Relaxed point defects in CdGaCuS3 (P-4)

Each is one defect in a periodic cell, named by the atoms that it adds and removes. Nearby atoms may have rearranged, and its site needn't be the most stable one. Unless it was free, the lattice is the bulk crystal's, which may come from another functional.

One S vacancy (Cd16Cu16Ga16S47, charge +2), relaxed in r2SCAN:
95
Lattice="10.9294 0 0 0 10.9294 0 0 0 16.6068" pbc="T T T"
S 6.92 1.316 1.592
S 1.357 1.374 1.612
S 4.156 4.077 1.624
S 9.576 4.105 1.617
S 1.398 6.798 1.646
S 6.811 6.839 1.634
S 9.602 9.537 1.62
S 4.113 9.582 1.63
Cu 2.744 0.038 2.844
Ga 5.591 2.707 2.772
Ga 10.925 2.721 2.816
Cu 2.774 5.402 2.928
Cu 8.2 5.474 2.854
Ga 0.025 8.172 2.852
Ga 5.465 8.215 2.86
Cu 8.276 10.901 2.915
S 4.152 1.407 4.092
S 6.853 4.093 4.132
S 9.554 6.841 4.136
S 1.378 9.589 4.124
S 9.594 1.409 4.174
S 1.285 4.134 4.172
S 4.089 6.874 4.166
S 6.828 9.568 4.152
Ga 3.145 3.213 4.958
Cu 10.566 10.58 5.074
Cu 5.438 5.431 5.335
Cu 5.502 0.049 5.358
Ga 8.198 2.749 5.433
Cu 10.915 5.554 5.404
Ga 2.708 8.231 5.431
Ga 8.168 8.174 5.415
S 6.814 6.784 6.635
S 4.038 9.692 6.644
S 6.878 1.351 6.665
S 9.577 4.135 6.666
S 4.094 4.161 6.722
S 1.388 6.842 6.676
S 9.488 9.54 6.713
Cd 5.459 8.203 8.212
Cd 5.519 2.72 8.254
Cd 8.151 5.502 8.34
Cd 10.904 8.169 8.282
Cd 2.708 5.534 8.366
Cd 8.158 10.92 8.369
Cd 10.58 3 8.585
Cd 2.985 10.61 8.666
S 4.134 1.434 9.93
S 1.391 4.084 9.942
S 6.816 4.069 9.941
S 9.572 6.822 9.943
S 4.123 6.879 9.938
S 6.779 9.523 9.931
S 9.537 1.311 10.019
S 1.277 9.493 10.006
Ga 2.727 2.713 11.233
Ga 8.148 2.709 11.247
Cu 10.92 5.43 11.197
Cu 5.456 5.462 11.182
Ga 2.709 8.151 11.245
Ga 8.171 8.172 11.186
Cu 5.44 10.919 11.18
Cu 10.923 10.907 11.276
S 6.79 1.34 12.482
S 1.37 1.355 12.478
S 4.096 4.096 12.454
S 9.547 4.076 12.465
S 1.346 6.791 12.483
S 6.819 6.814 12.457
S 9.531 9.528 12.468
S 4.084 9.55 12.454
Cu 5.447 2.735 13.72
Cu 10.924 2.727 13.712
Ga 2.729 5.441 13.745
Ga 8.189 5.462 13.731
Cu 5.456 8.185 13.695
Cu 10.92 8.184 13.717
Ga 2.739 10.911 13.746
Ga 8.173 10.901 13.733
S 4.102 1.337 14.986
S 9.564 1.322 14.953
S 1.363 4.094 14.984
S 6.823 4.11 14.975
S 4.088 6.813 14.971
S 9.559 6.801 14.982
S 6.821 9.547 14.977
S 1.368 9.557 14.978
Cd 8.234 2.741 16.549
Cd 2.75 2.734 16.587
Cd 0.019 5.471 16.599
Cd 5.474 5.489 16.584
Cd 2.742 8.196 16.603
Cd 8.197 8.185 16.595
Cd 5.484 10.919 16.592
Cd 10.928 10.917 16.585

One S vacancy (Cd16Cu16Ga16S47, charge -2), loosely relaxed in r2SCAN:
95
Lattice="10.9294 0 0 0 10.9294 0 0 0 16.6068" pbc="T T T"
Cd 5.409 5.405 0.015
Cd 10.925 5.385 0.008
Cd 8.295 8.282 0.025
Cd 2.536 2.215 0.261
Cd 0.573 0.38 0.418
S 4.135 9.531 1.544
S 6.799 1.372 1.607
S 3.997 4 1.551
S 9.533 4.131 1.644
S 1.349 6.847 1.62
S 6.821 6.848 1.565
S 9.72 9.717 1.56
Ga 0.132 2.459 2.659
Ga 5.433 2.75 2.823
Ga 5.473 8.184 2.832
Ga 10.923 8.241 2.827
Cu 8.214 0.002 2.859
Cu 2.729 5.432 2.871
Cu 8.174 5.484 2.855
Cu 2.929 10.738 2.998
S 4.04 1.41 4.119
S 1.343 4.128 4.149
S 6.783 4.105 4.125
S 4.085 6.846 4.119
S 9.542 6.886 4.111
S 1.343 9.609 4.147
S 6.814 9.57 4.112
S 9.455 1.374 4.208
Cu 5.415 0.008 5.327
Cu 10.881 5.473 5.329
Cu 10.871 0.047 5.378
Ga 8.133 2.708 5.425
Ga 2.68 2.817 5.404
Cu 5.441 5.481 5.361
Ga 2.717 8.208 5.402
Ga 8.178 8.225 5.408
S 1.358 6.83 6.646
S 6.748 1.337 6.697
S 1.389 1.36 6.664
S 4.079 4.14 6.687
S 9.498 4.138 6.656
S 6.839 6.821 6.659
S 4.061 9.591 6.659
S 9.526 9.588 6.685
Cd 10.908 2.755 8.22
Cd 5.456 8.209 8.247
Cd 2.726 0.023 8.341
Cd 8.161 0.027 8.325
Cd 5.429 2.746 8.301
Cd 2.703 5.486 8.324
Cd 8.188 5.477 8.341
Cd 10.923 8.202 8.271
S 9.589 1.391 9.912
S 1.329 4.083 9.925
S 4.118 6.849 9.919
S 1.357 9.539 9.94
S 6.799 9.548 9.934
S 4.111 1.378 9.971
S 6.823 4.081 9.951
S 9.581 6.847 9.952
Cu 0.003 0.008 11.186
Cu 5.479 0.001 11.234
Ga 2.708 2.734 11.199
Ga 8.224 2.733 11.197
Cu 5.462 5.472 11.193
Cu 10.921 5.451 11.226
Ga 2.739 8.181 11.198
Ga 8.193 8.213 11.191
S 4.076 4.116 12.444
S 1.356 1.372 12.468
S 6.892 1.354 12.471
S 9.577 4.079 12.503
S 1.378 6.814 12.469
S 6.842 6.831 12.461
S 4.092 9.55 12.464
S 9.565 9.568 12.451
Cu 5.494 2.749 13.656
Cu 0.01 8.2 13.709
Cu 5.472 8.199 13.721
Ga 8.274 0.025 13.802
Cu 0.01 2.716 13.811
Ga 2.708 5.428 13.791
Ga 8.203 5.471 13.757
Ga 2.721 10.915 13.759
S 4.129 1.383 14.882
S 6.833 4.107 14.978
S 4.098 6.814 14.987
S 9.583 6.816 14.989
S 1.287 9.627 14.972
S 6.86 9.575 14.984
S 9.665 1.261 15.109
S 1.459 4.036 15.076
Cd 5.449 0.06 16.535
Cd 2.648 8.218 16.529
Cd 8.269 2.744 16.6

One S vacancy (Cd16Cu16Ga16S47, charge +1, atomic moments summing to 0.7 μB), relaxed in r2SCAN:
95
Lattice="10.9294 0 0 0 10.9294 0 0 0 16.6068" pbc="T T T"
Cd 0.017 5.467 0.013
Cd 2.727 8.185 0.008
Cd 8.189 8.172 0.001
S 6.919 1.307 1.566
S 1.333 1.387 1.62
S 4.176 4.061 1.576
S 9.541 4.103 1.591
S 6.788 6.846 1.64
S 9.604 9.519 1.614
S 4.094 9.585 1.623
S 1.405 6.783 1.657
Ga 5.564 2.651 2.789
Ga 10.906 2.759 2.84
Cu 2.745 0.067 2.857
Cu 8.189 5.471 2.854
Ga 0.031 8.163 2.858
Ga 5.446 8.233 2.873
Cu 8.26 10.888 2.888
Cu 2.782 5.346 2.95
S 4.152 1.393 4.103
S 6.858 4.073 4.127
S 9.543 6.848 4.13
S 1.375 9.591 4.119
S 6.832 9.574 4.149
S 9.563 1.391 4.152
S 1.213 4.102 4.188
S 4.09 6.885 4.17
Ga 3.43 3.556 4.72
Cu 10.556 10.577 5.059
Cu 5.501 0.058 5.347
Ga 8.189 2.725 5.429
Cu 5.417 5.387 5.356
Cu 10.896 5.552 5.397
Ga 2.706 8.234 5.428
Ga 8.165 8.178 5.406
S 6.814 6.786 6.623
S 4.045 9.687 6.645
S 6.874 1.339 6.683
S 9.559 4.129 6.667
S 1.386 6.838 6.674
S 9.488 9.542 6.713
S 4.126 4.164 6.855
Cd 5.456 8.189 8.2
Cd 5.527 2.723 8.288
Cd 8.133 5.492 8.327
Cd 10.906 8.162 8.272
Cd 2.733 5.537 8.375
Cd 8.163 10.922 8.367
Cd 10.588 3.01 8.577
Cd 2.996 10.607 8.66
S 9.566 6.818 9.935
S 6.782 9.515 9.924
S 9.549 1.312 10.016
S 4.137 1.416 9.957
S 1.386 4.088 9.954
S 6.835 4.069 9.972
S 4.127 6.899 9.959
S 1.277 9.492 10.002
Ga 2.719 2.706 11.229
Cu 10.917 5.438 11.195
Cu 5.455 5.463 11.188
Ga 2.711 8.161 11.248
Ga 8.17 8.168 11.177
Cu 5.452 10.906 11.19
Ga 8.161 2.704 11.251
Cu 10.924 10.902 11.274
S 1.367 1.349 12.485
S 6.796 1.337 12.485
S 4.089 4.092 12.452
S 9.555 4.073 12.472
S 1.344 6.797 12.481
S 6.826 6.817 12.461
S 4.084 9.55 12.468
S 9.531 9.521 12.464
Cu 0 2.725 13.72
Cu 5.442 2.729 13.717
Ga 2.722 5.439 13.743
Ga 8.202 5.464 13.729
Cu 5.459 8.182 13.704
Cu 10.92 8.185 13.721
Ga 8.176 10.895 13.733
Ga 2.734 10.908 13.753
S 9.564 1.315 14.949
S 4.097 1.333 14.984
S 1.362 4.096 14.989
S 6.824 4.115 14.953
S 4.078 6.815 14.967
S 9.563 6.802 14.99
S 6.825 9.544 14.98
S 1.361 9.561 14.985
Cd 8.218 2.738 16.534
Cd 2.74 2.723 16.597
Cd 5.475 5.487 16.575
Cd 5.471 10.91 16.596
Cd 10.928 10.927 16.604

One S vacancy (Cd16Cu16Ga16S47, charge -1, atomic moments summing to 0.7 μB), relaxed in r2SCAN:
95
Lattice="10.9294 0 0 0 10.9294 0 0 0 16.6068" pbc="T T T"
Cd 5.404 5.418 0.012
Cd 8.288 8.291 0.02
Cd 2.456 2.351 0.231
Cd 0.454 0.469 0.418
S 4.155 9.507 1.544
S 6.812 1.368 1.612
S 4.009 3.992 1.555
S 9.545 4.118 1.625
S 1.352 6.84 1.621
S 6.836 6.835 1.565
S 9.729 9.706 1.565
Ga 0.071 2.545 2.648
Ga 5.444 2.74 2.827
Ga 0.004 8.232 2.837
Ga 5.49 8.165 2.841
Cu 8.216 10.914 2.846
Cu 2.728 5.425 2.854
Cu 8.182 5.476 2.865
Cu 3.018 10.644 3.087
S 4.06 1.395 4.124
S 9.517 1.367 4.15
S 1.334 4.062 4.088
S 6.798 4.097 4.124
S 4.094 6.824 4.115
S 9.554 6.873 4.115
S 6.824 9.559 4.115
S 1.358 9.581 4.167
Cu 10.91 5.442 5.304
Cu 5.43 10.924 5.338
Cu 10.89 0.035 5.377
Ga 8.171 2.715 5.397
Ga 2.675 2.769 5.402
Cu 5.449 5.466 5.366
Ga 2.734 8.176 5.418
Ga 8.185 8.212 5.413
S 9.516 4.129 6.644
S 1.367 6.789 6.638
S 6.803 1.337 6.661
S 1.379 1.35 6.675
S 4.056 4.122 6.664
S 6.844 6.813 6.661
S 4.069 9.575 6.665
S 9.529 9.588 6.676
Cd 10.907 2.755 8.244
Cd -0.001 8.188 8.249
Cd 2.731 0.01 8.346
Cd 8.171 0.019 8.333
Cd 5.442 2.735 8.259
Cd 2.717 5.473 8.339
Cd 8.194 5.467 8.339
Cd 5.467 8.201 8.264
S 9.576 1.394 9.925
S 1.329 4.088 9.937
S 6.808 4.075 9.934
S 9.587 6.849 9.942
S 4.111 6.856 9.934
S 1.345 9.536 9.929
S 6.801 9.554 9.944
S 4.122 1.383 9.953
Cu 0.004 0.009 11.184
Cu 5.47 0.007 11.238
Ga 2.716 2.73 11.19
Ga 8.203 2.74 11.199
Cu 5.463 5.468 11.19
Cu 10.927 5.468 11.234
Ga 2.727 8.197 11.203
Ga 8.206 8.215 11.188
S 4.083 4.105 12.449
S 1.358 1.373 12.463
S 6.863 1.37 12.487
S 9.566 4.088 12.495
S 1.368 6.842 12.491
S 6.838 6.842 12.452
S 4.077 9.567 12.481
S 9.569 9.576 12.462
Cu 5.461 2.738 13.705
Ga 8.199 5.484 13.745
Cu 0.026 8.244 13.747
Cu 5.468 8.202 13.717
Ga 2.708 0.003 13.774
Ga 8.254 0.026 13.787
Cu 10.928 2.72 13.784
Ga 2.715 5.436 13.768
S 4.07 1.398 14.967
S 1.425 4.062 15.046
S 6.827 4.126 14.978
S 4.089 6.818 14.983
S 9.574 6.83 14.988
S 6.852 9.582 14.982
S 9.644 1.284 15.086
S 1.276 9.695 15.052
Cd 5.462 0.055 16.546
Cd 2.646 8.212 16.529
Cd 8.233 2.739 16.575
Cd 10.927 5.424 16.598

One Cd vacancy (Cd15Cu16Ga16S48, charge -2), relaxed in r2SCAN:
95
Lattice="10.9294 0 0 0 10.9294 0 0 0 16.6068" pbc="T T T"
Cd 2.611 2.596 0.045
Cd 0 5.465 0.008
Cd 8.318 8.334 0.045
S 1.184 1.248 1.54
S 9.745 9.679 1.538
S 6.84 1.361 1.623
S 4.096 4.062 1.59
S 9.57 4.089 1.629
S 1.36 6.841 1.629
S 6.835 6.87 1.591
S 4.09 9.569 1.621
Cu 2.661 0.059 2.802
Ga 0.046 2.681 2.809
Ga 5.469 2.723 2.84
Cu 2.738 5.451 2.847
Cu 8.191 5.479 2.847
Ga 5.46 8.208 2.84
Ga 10.883 8.249 2.809
Cu 8.27 10.866 2.806
S 4.09 1.367 4.129
S 9.563 1.371 4.146
S 1.361 4.091 4.139
S 6.827 4.094 4.137
S 4.103 6.836 4.138
S 9.568 6.839 4.139
S 1.365 9.558 4.146
S 6.84 9.563 4.128
Cu 0 0.001 5.371
Cu 5.464 0 5.354
Ga 2.733 2.737 5.396
Ga 8.209 2.728 5.398
Cu 0 5.465 5.366
Cu 5.465 5.464 5.367
Ga 2.72 8.202 5.397
Ga 8.196 8.193 5.397
S 6.854 1.346 6.664
S 1.396 1.35 6.674
S 4.077 4.118 6.671
S 9.538 4.125 6.675
S 1.392 6.805 6.674
S 6.852 6.811 6.671
S 4.076 9.583 6.664
S 9.534 9.58 6.674
Cd 2.739 0.001 8.347
Cd 8.192 0.001 8.347
Cd 0.004 2.737 8.261
Cd 5.473 2.733 8.256
Cd 2.733 5.459 8.349
Cd 8.199 5.472 8.35
Cd 5.458 8.197 8.256
Cd 10.928 8.194 8.26
S 4.129 1.39 9.938
S 9.582 1.39 9.936
S 1.342 4.085 9.949
S 6.809 4.082 9.941
S 9.587 6.849 9.949
S 4.119 6.852 9.943
S 1.346 9.542 9.936
S 6.8 9.541 9.938
Cu 0 0.002 11.213
Cu 5.465 0.001 11.218
Ga 2.73 2.724 11.204
Ga 8.194 2.733 11.207
Cu 0 5.466 11.235
Cu 5.464 5.466 11.214
Ga 2.734 8.202 11.209
Ga 8.198 8.207 11.205
S 1.377 1.374 12.461
S 6.847 1.364 12.471
S 4.09 4.103 12.472
S 9.56 4.084 12.485
S 1.369 6.848 12.485
S 6.838 6.828 12.473
S 4.083 9.568 12.472
S 9.552 9.558 12.46
Cu 5.48 2.74 13.727
Cu 5.449 8.193 13.728
Ga 8.251 0.042 13.799
Cu 10.86 2.652 13.773
Ga 2.722 5.465 13.768
Ga 8.207 5.468 13.767
Cu 0.065 8.282 13.772
Ga 2.677 10.889 13.799
S 4.091 1.361 14.977
S 1.359 4.095 14.983
S 6.872 4.092 15.019
S 4.06 6.838 15.02
S 9.57 6.837 14.984
S 6.839 9.57 14.978
S 9.691 1.171 15.068
S 1.237 9.76 15.069
Cd 2.586 8.321 16.548
Cd 5.466 0.001 16.598
Cd 8.344 2.607 16.551
Cd 5.466 5.465 16.604

One Ga vacancy (Cd16Cu16Ga15S48, charge -3), loosely relaxed in r2SCAN:
95
Lattice="10.9294 0 0 0 10.9294 0 0 0 16.6068" pbc="T T T"
Cd 0.011 0.029 0.036
Cd 5.465 0.006 0.036
Cd 5.457 5.431 0.037
Cd 0.004 5.455 0.037
Cd 8.198 8.194 0.024
Cd 2.736 2.73 0.081
S 6.838 1.378 1.602
S 9.555 4.086 1.602
S 1.37 6.839 1.623
S 6.807 6.838 1.633
S 4.095 9.55 1.621
S 9.587 9.551 1.632
S 1.33 1.374 1.659
S 4.136 4.09 1.658
Cu 8.199 0.011 2.871
Cu 2.792 0.057 2.917
Cu 2.682 5.409 2.927
Cu 8.194 5.449 2.872
Ga 0.023 8.191 2.909
Ga 5.446 8.201 2.908
Ga 5.411 2.627 2.983
Ga 0.054 2.837 2.983
S 9.559 1.379 4.143
S 6.836 4.08 4.146
S 9.555 6.836 4.142
S 6.841 9.552 4.146
S 4.083 1.386 4.204
S 1.383 4.076 4.203
S 4.1 6.824 4.152
S 1.372 9.568 4.153
Cu 5.458 0.025 5.321
Cu 0.011 5.439 5.322
Cu 0.014 0.023 5.42
Ga 8.199 2.729 5.433
Cu 5.456 5.433 5.423
Ga 2.735 8.194 5.438
Ga 8.199 8.193 5.43
S 1.38 1.314 6.648
S 4.094 4.137 6.648
S 6.86 1.334 6.682
S 9.535 4.13 6.682
S 1.382 6.807 6.673
S 6.862 6.814 6.671
S 4.086 9.584 6.672
S 9.535 9.575 6.669
Cd 0.074 2.654 8.168
Cd 5.389 2.803 8.165
Cd 0.032 8.21 8.236
Cd 5.433 8.177 8.236
Cd 8.221 0.031 8.331
Cd 2.641 0.064 8.262
Cd 2.828 5.391 8.261
Cd 8.175 5.429 8.331
S 4.127 1.372 9.915
S 1.34 4.088 9.918
S 9.585 6.848 9.921
S 6.81 9.539 9.92
S 9.593 1.408 9.955
S 6.801 4.05 9.951
S 4.109 6.851 9.955
S 1.358 9.536 9.955
Ga 2.733 2.728 11.112
Ga 8.196 8.193 11.146
Ga 8.196 2.728 11.174
Cu 0.005 5.462 11.182
Cu 5.464 5.458 11.186
Ga 2.733 8.193 11.176
Cu 0.002 10.928 11.187
Cu 5.459 10.926 11.18
S 1.379 1.377 12.447
S 4.086 4.081 12.447
S 6.829 1.36 12.467
S 9.564 4.096 12.467
S 1.373 6.826 12.474
S 6.841 6.837 12.453
S 9.554 9.549 12.452
S 4.093 9.561 12.472
Ga 2.734 0.019 13.723
Cu 0.012 2.733 13.715
Cu 5.453 2.727 13.713
Ga 2.733 5.441 13.724
Ga 8.203 5.47 13.721
Cu 0 8.198 13.718
Cu 5.465 8.191 13.717
Ga 8.19 10.915 13.72
S 9.56 1.335 14.964
S 4.088 1.355 15
S 1.381 4.104 15.001
S 6.831 4.124 14.964
S 4.102 6.79 14.979
S 9.563 6.811 14.991
S 1.366 9.597 14.977
S 6.831 9.576 14.991
Cd 8.196 2.73 16.598
Cd 2.733 8.193 16.599

One Ga vacancy (Cd16Cu16Ga15S48, charge -2, atomic moments summing to 0.9 μB), relaxed in r2SCAN:
95
Lattice="10.9294 0 0 0 10.9294 0 0 0 16.6068" pbc="T T T"
Cd 0.015 0.026 0.032
Cd 5.468 0.004 0.024
Cd 5.456 5.434 0.03
Cd 0.002 5.456 0.026
Cd 8.2 8.193 0.015
Cd 2.734 2.73 0.057
S 6.839 1.371 1.605
S 9.555 4.091 1.603
S 1.364 6.836 1.634
S 6.81 6.838 1.637
S 4.105 9.554 1.633
S 9.586 9.554 1.637
S 1.341 1.377 1.664
S 4.127 4.086 1.66
Cu 2.789 0.05 2.928
Cu 8.199 0.007 2.878
Cu 2.681 5.412 2.928
Cu 8.198 5.456 2.876
Ga 0.013 8.193 2.905
Ga 5.451 8.195 2.907
Ga 5.427 2.638 2.961
Ga 0.039 2.827 2.961
S 9.562 1.381 4.146
S 6.838 4.083 4.145
S 4.085 1.399 4.193
S 1.377 4.07 4.189
S 4.099 6.824 4.162
S 9.552 6.839 4.158
S 6.844 9.549 4.156
S 1.365 9.564 4.161
Cu 5.454 0.046 5.301
Cu 0.01 5.418 5.305
Cu 10.92 0.014 5.435
Ga 8.197 2.73 5.432
Cu 5.476 5.444 5.435
Ga 8.196 8.193 5.448
Ga 2.734 8.196 5.45
S 1.361 1.331 6.629
S 4.106 4.129 6.631
S 6.861 1.331 6.674
S 9.533 4.129 6.673
S 1.382 6.801 6.668
S 6.861 6.814 6.688
S 4.088 9.586 6.67
S 9.533 9.571 6.687
Cd 0.07 2.658 8.18
Cd 5.395 2.8 8.18
Cd 8.211 0.028 8.345
Cd 2.638 0.078 8.259
Cd 2.828 5.38 8.261
Cd 8.184 5.43 8.347
Cd 0.037 8.2 8.252
Cd 5.431 8.188 8.254
S 4.124 1.373 9.91
S 9.593 1.406 9.948
S 6.801 4.05 9.947
S 1.342 4.085 9.912
S 4.105 6.846 9.945
S 9.587 6.847 9.926
S 1.362 9.542 9.946
S 6.809 9.542 9.926
Ga 2.733 2.728 11.12
Cu 5.456 0.001 11.181
Ga 8.197 2.728 11.176
Cu 0.008 5.458 11.182
Cu 5.465 5.46 11.183
Ga 2.733 8.193 11.173
Ga 8.197 8.193 11.153
Cu 0 10.927 11.184
S 1.378 1.374 12.446
S 4.089 4.082 12.445
S 6.832 1.361 12.465
S 9.563 4.096 12.464
S 1.372 6.827 12.469
S 6.838 6.835 12.452
S 4.095 9.559 12.468
S 9.557 9.551 12.451
Ga 2.734 0.013 13.719
Cu 0.011 2.733 13.711
Cu 5.454 2.727 13.712
Ga 2.734 5.444 13.719
Ga 8.201 5.469 13.72
Cu 0.001 8.198 13.716
Cu 5.465 8.191 13.716
Ga 8.195 10.918 13.72
S 9.566 1.335 14.969
S 4.088 1.351 14.997
S 1.378 4.107 14.997
S 6.831 4.122 14.969
S 4.1 6.793 14.982
S 9.564 6.811 14.989
S 1.367 9.593 14.983
S 6.834 9.574 14.99
Cd 8.198 2.729 16.592
Cd 2.735 8.193 16.599

One interstitial S atom (Cd16Cu16Ga16S49, charge -2), relaxed in r2SCAN:
97
Lattice="10.9294 0 0 0 10.9294 0 0 0 16.6068" pbc="T T T"
Cd 0.001 10.927 0.024
Cd 5.466 10.926 0.004
Cd 2.709 2.707 0.076
Cd 0.002 5.461 0.054
Cd 8.225 8.213 0.076
S 6.904 1.334 1.577
S 9.597 4.007 1.601
S 4.159 4.09 1.608
S 6.769 6.838 1.608
S 1.332 6.92 1.602
S 4.023 9.593 1.576
S 1.34 1.343 1.688
S 9.588 9.584 1.687
Cu 8.171 5.394 2.75
Ga 5.571 2.712 2.806
Cu 2.757 5.534 2.751
Ga 5.357 8.216 2.805
Ga 0.021 2.721 2.969
Ga 10.906 8.206 2.969
Cu 2.725 10.928 2.951
Cu 8.203 10.928 2.951
S 1.404 4.219 4.046
S 9.524 6.707 4.045
S 4.21 1.423 4.061
S 6.877 4.071 4.114
S 4.051 6.858 4.115
S 6.717 9.503 4.061
S 9.6 1.34 4.244
S 1.327 9.587 4.243
Cu 5.464 5.465 5.227
Ga 2.965 2.982 5.266
Ga 7.964 7.945 5.266
Cu 0 5.464 5.378
Cu 5.464 10.928 5.372
Ga 8.211 2.715 5.473
Ga 2.715 8.212 5.474
Cu 0.002 0.003 5.634
S 1.74 1.658 6.42
S 9.188 9.271 6.416
S 6.867 1.319 6.699
S 9.575 4.095 6.699
S 4.2 4.265 6.686
S 6.729 6.663 6.687
S 1.352 6.831 6.7
S 4.061 9.608 6.699
S -0.001 10.928 7.969
Cd 0.067 2.575 8.221
Cd 10.859 8.353 8.219
Cd 2.566 0.021 8.328
Cd 5.454 2.717 8.257
Cd 5.472 8.21 8.255
Cd 8.362 10.904 8.324
Cd 8.208 5.432 8.358
Cd 2.72 5.494 8.357
S 4.094 1.358 9.917
S 1.331 4.062 9.916
S 9.598 6.865 9.916
S 6.836 9.568 9.915
S 6.768 4.092 9.974
S 4.159 6.835 9.974
S 9.476 1.523 10.163
S 1.451 9.403 10.163
Ga 2.736 2.734 11.146
Ga 8.191 8.192 11.146
Cu 0 5.464 11.185
Cu 5.464 5.464 11.245
Cu 5.465 10.926 11.185
Cu 10.927 10.927 11.216
Ga 8.115 2.793 11.307
Ga 2.813 8.133 11.307
S 1.389 1.39 12.46
S 6.761 1.363 12.543
S 4.084 4.08 12.479
S 9.55 4.157 12.526
S 1.38 6.766 12.528
S 6.846 6.845 12.481
S 9.54 9.535 12.461
S 4.169 9.56 12.543
Ga 2.751 0.02 13.708
Cu 0.011 2.75 13.708
Cu 10.918 8.175 13.708
Ga 8.178 10.905 13.709
Cu 5.418 2.743 13.767
Ga 2.717 5.407 13.764
Ga 8.214 5.516 13.764
Cu 5.512 8.183 13.77
S 9.587 1.312 14.942
S 1.343 9.612 14.941
S 4.067 1.359 15.035
S 1.363 4.082 15.046
S 6.845 4.127 14.98
S 4.086 6.797 14.981
S 9.569 6.839 15.046
S 6.867 9.563 15.037
Cd 8.232 2.706 16.532
Cd 2.696 8.219 16.531
Cd 5.466 5.462 16.582

One interstitial S atom (Cd16Cu16Ga16S49, charge -1, atomic moments summing to 0.8 μB), relaxed in r2SCAN:
97
Lattice="10.9294 0 0 0 10.9294 0 0 0 16.6068" pbc="T T T"
Cd 0.001 5.461 0.041
Cd 0.001 10.926 0.004
Cd 2.713 2.708 0.065
Cd 8.219 8.211 0.066
S 6.893 1.342 1.58
S 9.578 4.023 1.6
S 4.15 4.09 1.619
S 6.777 6.836 1.62
S 1.348 6.905 1.599
S 4.034 9.585 1.579
S 1.337 1.338 1.675
S 9.59 9.588 1.673
Ga 5.561 2.718 2.811
Cu 8.171 5.4 2.782
Cu 2.757 5.528 2.78
Ga 5.365 8.209 2.811
Cu 8.211 0.011 2.932
Ga 0 2.716 2.925
Ga 10.926 8.211 2.926
Cu 2.718 10.916 2.934
S 1.378 4.194 4.044
S 9.548 6.734 4.045
S 4.198 1.398 4.057
S 6.866 4.073 4.134
S 4.061 6.853 4.135
S 6.73 9.53 4.056
S 9.598 1.344 4.237
S 1.33 9.582 4.237
Ga 2.899 2.91 5.22
Ga 8.028 8.02 5.221
Cu 5.464 5.464 5.292
Cu -0.001 5.463 5.374
Cu 5.465 10.928 5.375
Ga 8.202 2.717 5.47
Ga 2.724 8.21 5.47
Cu 10.927 0.002 5.804
S 1.672 1.587 6.449
S 9.255 9.343 6.449
S 6.864 1.319 6.697
S 9.572 4.097 6.689
S 4.134 4.2 6.653
S 6.795 6.728 6.653
S 1.357 6.828 6.689
S 4.064 9.608 6.697
S 0.002 10.926 8.102
Cd 5.446 2.723 8.245
Cd 5.482 8.203 8.245
Cd 0.034 2.63 8.259
Cd 8.203 5.441 8.345
Cd 2.727 5.486 8.346
Cd 10.895 8.297 8.259
Cd 8.305 0.016 8.372
Cd 2.624 10.91 8.374
S 4.106 1.367 9.918
S 1.341 4.072 9.92
S 9.588 6.855 9.92
S 6.824 9.559 9.917
S 6.76 4.102 9.952
S 4.169 6.825 9.953
S 9.448 1.559 10.157
S 1.481 9.367 10.16
Cu 10.928 -0.001 11.107
Ga 2.739 2.735 11.153
Cu 0 5.464 11.187
Cu 5.465 5.463 11.243
Ga 8.189 8.191 11.153
Cu 5.464 10.927 11.188
Ga 8.09 2.83 11.326
Ga 2.839 8.096 11.328
S 1.38 1.375 12.432
S 9.549 9.55 12.432
S 6.761 1.369 12.535
S 4.086 4.079 12.476
S 9.547 4.166 12.528
S 1.384 6.758 12.529
S 6.844 6.846 12.477
S 4.171 9.555 12.537
Ga 2.745 0.014 13.701
Cu 0.013 2.742 13.689
Cu 10.914 8.183 13.688
Ga 8.185 10.912 13.703
Cu 5.417 2.742 13.768
Ga 2.722 5.401 13.773
Ga 8.208 5.522 13.771
Cu 5.515 8.183 13.771
S 9.587 1.32 14.935
S 1.343 9.605 14.933
S 4.061 1.354 15.024
S 1.357 4.074 15.036
S 6.838 4.131 14.98
S 4.092 6.793 14.981
S 9.573 6.847 15.035
S 6.872 9.57 15.026
Cd 8.223 2.706 16.525
Cd 2.705 8.219 16.524
Cd 5.466 5.461 16.592
Cd 5.466 10.926 16.603
